Relaxed point defects in BaBeO2 (Cmce)

Each is one defect in a periodic cell, named by the atoms that it adds and removes. Nearby atoms may have rearranged, and its site needn't be the most stable one. Unless it was free, the lattice is the bulk crystal's, which may come from another functional.

One interstitial Au atom (AuBa24Be24O48, charge +1), relaxed in r2SCAN:
97
Lattice="0 -10.6145 0 -8.131 -5.3073 7.2367 -8.131 -5.3073 -7.2367" pbc="T T T"
Ba -8.143 -12.22 -6.751
O -8.091 -6.449 -6.595
Be -8.104 -15.336 -6.175
Au -7.339 -8.209 -5.78
O -9.498 -9.884 -5.452
O -9.466 -14.977 -5.364
O -6.779 -14.884 -5.393
O -6.716 -10.029 -5.285
Be -10.843 -15.394 -4.578
Be -5.448 -4.773 -4.608
Be -8.226 -10.24 -4.521
O -5.446 -6.391 -4.157
O -10.86 -17.039 -4.112
Ba -10.853 -12.301 -4.134
Ba -5.407 -12.244 -4.087
O -8.17 -11.798 -4.105
Ba -8.233 -6.529 -3.764
Ba -10.824 -8.949 -3.194
O -8.16 -9.479 -3.062
Ba -5.43 -8.881 -3.116
O -5.414 -4.141 -3.06
O -10.84 -14.769 -3.032
Ba -8.123 -14.055 -3.017
Be -10.913 -16.388 -2.567
Be -8.113 -11.11 -2.572
Be -5.403 -5.781 -2.618
O -12.125 -11.535 -1.903
O -4.071 -6.285 -1.856
O -12.251 -16.828 -1.817
O -9.437 -11.582 -1.791
O -4.024 -11.619 -1.781
O -6.74 -11.547 -1.812
O -6.766 -6.151 -1.704
O -9.559 -16.765 -1.643
Be -13.584 -16.399 -1.011
Be -10.772 -11.114 -1.047
Be -5.371 -11.134 -0.997
Be -2.752 -5.843 -1.046
Be -8.139 -5.732 -0.869
O -10.836 -9.481 -0.602
O -5.372 -9.49 -0.575
O -2.776 -4.202 -0.578
Ba -13.563 -19.454 -0.518
O -13.599 -14.776 -0.514
O -8.139 -14.733 -0.479
Ba -8.118 -8.899 -0.476
Ba -5.409 -3.619 -0.46
Ba -10.831 -14.276 -0.426
Ba -2.694 -8.984 -0.448
Ba -13.334 -12.027 0.34
Ba -10.846 -17.624 0.5
O -13.519 -17.076 0.517
Ba -8.092 -12.269 0.468
Ba -2.69 -12.325 0.531
O -10.771 -11.74 0.521
Ba -5.41 -6.992 0.473
O -2.743 -6.491 0.485
O -5.367 -11.747 0.556
O -8.121 -6.397 0.615
Be -10.814 -10.104 0.941
Be -13.473 -15.477 0.967
Be -5.392 -10.111 0.975
Be -2.736 -4.87 0.959
Be -8.124 -15.357 1.065
O -6.764 -9.689 1.73
O -9.481 -9.648 1.737
O -12.178 -15.028 1.831
O -6.772 -14.924 1.848
O -12.204 -9.695 1.755
O -4.052 -9.665 1.828
O -4.059 -4.386 1.792
O -9.48 -14.961 1.874
Be -8.118 -10.1 2.516
Be -5.417 -4.783 2.615
Be -10.826 -15.442 2.67
O -8.145 -11.781 3.009
O -5.433 -6.426 3.049
O -10.808 -17.087 3.089
Ba -10.844 -12.341 3.117
Ba -5.425 -12.285 3.129
Ba -8.117 -6.953 3.122
O -8.093 -9.497 3.99
Ba -10.921 -8.982 3.981
Ba -8.12 -14.264 4.107
Ba -5.401 -8.931 4.095
O -10.832 -14.833 4.214
O -5.399 -4.158 4.165
Be -8.13 -11.174 4.504
Be -10.82 -16.482 4.649
Be -5.393 -5.789 4.574
O -9.493 -11.478 5.361
O -6.812 -11.531 5.398
O -6.743 -6.225 5.426
O -9.441 -6.33 5.472
Be -8.086 -5.826 6.249
Ba -8.401 -9.003 6.283
O -8.127 -14.838 6.728

One interstitial Au atom (AuBa24Be24O48, charge -1), loosely relaxed in r2SCAN:
97
Lattice="0 -10.6145 0 -8.131 -5.3073 7.2367 -8.131 -5.3073 -7.2367" pbc="T T T"
Ba -8.118 -12.336 -6.802
O -8.043 -6.463 -6.651
Be -8.112 -15.446 -6.284
O -9.48 -15.014 -5.504
O -6.768 -9.722 -5.483
O -6.785 -14.92 -5.447
O -9.481 -9.681 -5.403
Be -10.843 -15.435 -4.709
Be -8.1 -10.136 -4.634
Be -5.421 -4.745 -4.641
O -10.843 -17.078 -4.224
Ba -10.843 -12.245 -4.163
O -8.143 -11.781 -4.206
O -5.439 -6.387 -4.188
Ba -5.444 -12.357 -4.141
Ba -8.083 -7.024 -4.1
O -10.84 -14.799 -3.24
Ba -8.092 -14.306 -3.201
Ba -10.844 -8.912 -3.188
Ba -5.263 -8.928 -3.227
O -8.042 -9.504 -3.105
O -5.391 -4.169 -3.07
Be -10.842 -16.45 -2.708
Be -8.106 -11.14 -2.661
Be -5.438 -5.774 -2.634
O -12.201 -16.84 -1.91
O -12.173 -11.457 -1.885
O -9.51 -11.455 -1.885
O -9.482 -6.228 -1.911
O -6.797 -6.142 -1.874
O -6.799 -11.667 -1.826
O -4.081 -11.785 -1.672
O -4.096 -6.224 -1.746
Be -13.528 -16.432 -1.05
Be -10.842 -10.927 -1.063
Be -8.155 -5.822 -1.051
Ba -10.848 -13.901 -0.998
Be -5.457 -11.208 -0.994
Be -2.712 -5.823 -0.934
O -5.42 -9.552 -0.623
O -10.842 -9.258 -0.647
O -13.401 -14.809 -0.502
O -8.284 -14.812 -0.502
Ba -13.55 -8.966 -0.532
Ba -8.135 -8.962 -0.537
Ba -2.713 -8.957 -0.464
O -2.711 -4.194 -0.455
Ba -5.498 -3.641 -0.458
Ba -10.843 -17.425 0.441
O -13.656 -17.159 0.414
O -10.841 -11.444 0.414
Ba -5.437 -7.027 0.434
O -8.031 -6.548 0.415
Ba -13.429 -12.265 0.488
Ba -8.253 -12.269 0.488
Ba -2.713 -12.344 0.54
O -5.513 -11.77 0.587
O -2.713 -6.46 0.577
Be -10.842 -9.909 0.908
Be -13.561 -15.58 0.989
Be -8.123 -15.583 0.989
Be -5.444 -10.139 0.954
Be -2.713 -4.801 1.029
O -4.077 -9.706 1.737
O -6.786 -15.031 1.755
Au -10.842 -13.896 1.811
O -12.213 -9.565 1.777
O -9.472 -9.564 1.778
O -6.772 -9.615 1.788
O -4.075 -4.372 1.832
O -12.332 -15.703 2.043
O -9.353 -15.706 2.042
Be -8.134 -10.052 2.597
Be -5.454 -4.828 2.605
Be -10.842 -15.856 2.871
O -8.114 -11.695 3.048
O -5.411 -6.474 3.029
Ba -5.471 -12.341 3.133
Ba -8.107 -7.06 3.099
Ba -10.841 -11.565 3.187
O -10.843 -17.341 3.283
Ba -8.292 -14.224 4.007
Ba -5.464 -8.992 4.037
O -5.51 -4.195 4.134
O -8.163 -9.478 4.169
O -10.842 -15.079 4.34
Ba -10.842 -8.806 4.376
Be -8.115 -11.083 4.603
Be -5.446 -5.833 4.575
Be -10.842 -16.628 4.811
O -6.754 -11.45 5.362
O -6.752 -6.36 5.412
O -9.457 -11.531 5.493
O -9.471 -6.482 5.561
Be -8.096 -5.902 6.241
O -8.135 -14.861 6.612
Ba -8.05 -8.944 6.781

One interstitial Au atom (AuBa24Be24O48, atomic moments summing to 0.8 μB), relaxed in r2SCAN:
97
Lattice="0 -10.6145 0 -8.131 -5.3073 7.2367 -8.131 -5.3073 -7.2367" pbc="T T T"
Ba -8.115 -12.338 -6.792
O -8.067 -6.465 -6.668
Be -8.116 -15.448 -6.289
O -9.48 -15.013 -5.515
O -6.776 -14.95 -5.454
O -6.76 -9.716 -5.461
O -9.481 -9.679 -5.396
Be -10.843 -15.435 -4.728
Be -8.107 -10.138 -4.62
Be -5.414 -4.76 -4.637
O -10.843 -17.093 -4.227
Ba -10.84 -12.258 -4.161
O -8.139 -11.783 -4.203
O -5.427 -6.401 -4.172
Ba -5.434 -12.33 -4.137
Ba -8.099 -7.035 -4.112
O -10.84 -14.806 -3.266
Ba -8.078 -14.293 -3.212
Ba -10.842 -8.942 -3.176
Ba -5.309 -8.915 -3.203
O -8.067 -9.515 -3.084
O -5.395 -4.164 -3.072
Be -10.842 -16.475 -2.725
Be -8.112 -11.158 -2.652
Be -5.449 -5.776 -2.624
O -12.189 -16.829 -1.892
O -12.18 -11.534 -1.859
O -9.503 -11.532 -1.858
O -9.494 -6.218 -1.895
O -6.802 -6.169 -1.861
O -6.788 -11.66 -1.834
O -4.072 -11.738 -1.72
O -4.104 -6.204 -1.72
Be -13.529 -16.434 -1.046
Ba -10.848 -14.073 -1.015
Be -5.448 -11.2 -1.007
Be -10.842 -11.035 -1.041
Be -8.156 -5.822 -1.046
Be -2.712 -5.8 -0.91
O -5.427 -9.545 -0.624
O -10.843 -9.382 -0.612
O -13.435 -14.801 -0.516
O -8.252 -14.804 -0.515
Ba -13.55 -8.96 -0.518
Ba -8.134 -8.964 -0.517
Ba -2.712 -8.939 -0.47
O -2.712 -4.175 -0.461
Ba -5.472 -3.652 -0.455
Ba -10.842 -17.487 0.448
O -13.622 -17.136 0.444
Ba -5.44 -7.033 0.447
O -8.063 -6.525 0.443
Ba -13.495 -12.266 0.467
Ba -8.191 -12.268 0.469
Ba -2.711 -12.329 0.519
O -10.844 -11.575 0.48
O -5.487 -11.775 0.567
O -2.713 -6.449 0.585
Be -5.439 -10.143 0.946
Be -10.843 -9.977 0.945
Be -13.569 -15.543 0.97
Be -8.116 -15.546 0.968
Be -2.713 -4.788 1.039
Au -10.83 -13.798 1.743
O -4.076 -9.708 1.724
O -6.797 -15.028 1.778
O -12.202 -9.596 1.79
O -9.485 -9.597 1.791
O -6.779 -9.645 1.78
O -4.076 -4.372 1.838
O -9.418 -15.551 1.969
O -12.267 -15.545 1.968
Be -8.14 -10.068 2.599
Be -5.448 -4.832 2.617
Be -10.846 -15.794 2.831
O -5.417 -6.476 3.036
Ba -5.453 -12.34 3.125
O -8.127 -11.709 3.065
Ba -8.122 -7.015 3.103
O -10.844 -17.285 3.226
Ba -10.842 -11.584 3.292
Ba -8.247 -14.227 4.034
Ba -5.478 -8.987 4.021
O -8.157 -9.47 4.164
O -5.485 -4.208 4.154
O -10.842 -15.008 4.284
Ba -10.843 -8.757 4.358
Be -8.104 -11.082 4.612
Be -5.44 -5.85 4.586
Be -10.842 -16.569 4.773
O -6.75 -11.474 5.373
O -6.764 -6.349 5.408
O -9.45 -11.511 5.518
O -9.477 -6.428 5.515
Be -8.105 -5.89 6.232
O -8.125 -14.849 6.614
Ba -8.083 -8.957 6.779
